Relaxed point defects in GaFeAs2O8 (C2)

Each is one defect in a periodic cell, named by the atoms that it adds and removes. Nearby atoms may have rearranged, and its site needn't be the most stable one. Unless it was free, the lattice is the bulk crystal's, which may come from another functional.

One O vacancy (As12Fe6Ga6O47, net moment 30 μB), relaxed in r2SCAN+U:
71
Lattice="0.0613 7.1415 7.2034 0.0613 -7.1415 7.2034 10.8791 -17.8538 14.4612" pbc="T T T"
O 2.204 -3.543 3.093
Fe 0.031 -1.159 3.601
O 1.436 -6.949 6.794
O 1.538 0.255 6.83
Ga 0.082 -5.812 7.216
Ga 0.115 1.344 7.206
O 2.224 -3.308 7.58
O 3.884 -8.37 8.626
O 0.304 -4.792 8.735
O 0.386 2.296 8.747
As 4.868 -7.043 8.921
As 1.3 3.707 8.928
As 1.336 -3.488 8.995
O 3.918 -5.677 9.182
O 0.271 5.01 9.211
O 0.459 -2.07 9.302
O 5.718 -7.25 10.365
O 2.229 -3.699 10.403
Fe 3.73 -4.751 10.798
Fe 0.158 -1.169 10.895
O 1.59 -7.249 11.223
O 5.159 -10.938 11.333
O 3.042 1.278 12.093
O 6.945 -9.246 12.428
O 3.491 -5.742 12.369
As 2.093 -0.116 12.405
As 2.506 -7.08 12.625
As 6.061 -10.649 12.716
O 3.294 -1.31 12.71
O 3.468 -8.441 12.872
O 7.134 -11.915 12.996
O 5.063 -3.279 14.007
O 8.799 -13.994 14.148
O 5.137 -10.488 14.118
Ga 3.622 -2.155 14.278
Ga 3.722 -9.367 14.43
Ga 7.38 -12.897 14.52
O 2.201 -3.252 14.687
O 9.426 -17.565 14.84
O 5.925 -13.978 14.783
O 5.874 -6.906 14.778
O 3.96 -8.397 15.965
O 7.677 -11.992 16.092
As 8.52 -17.772 16.24
As 4.945 -7.042 16.177
As 8.634 -10.617 16.285
O 3.975 -5.686 16.379
O 7.517 -16.445 16.494
O 7.656 -9.273 16.522
O 9.43 -17.937 17.648
O 5.85 -7.211 17.585
O 9.585 -10.747 17.682
Fe 7.258 -15.433 18.043
Fe 3.696 -4.737 17.983
Fe 7.325 -8.257 18.065
O 5.272 -10.825 18.415
O 8.759 -14.388 18.487
O 10.721 -20.001 19.644
O 7.078 -9.254 19.629
O 10.658 -12.902 19.66
As 9.727 -21.332 19.921
As 9.665 -14.249 19.895
As 6.108 -10.61 19.862
O 10.663 -22.717 20.125
O 10.641 -15.601 20.117
O 7.098 -11.948 20.135
O 8.768 -14.047 21.302
Ga 7.353 -12.93 21.655
O 9.588 -17.618 22.071
O 7.625 -11.999 23.205
O 8.843 -14.323 25.737
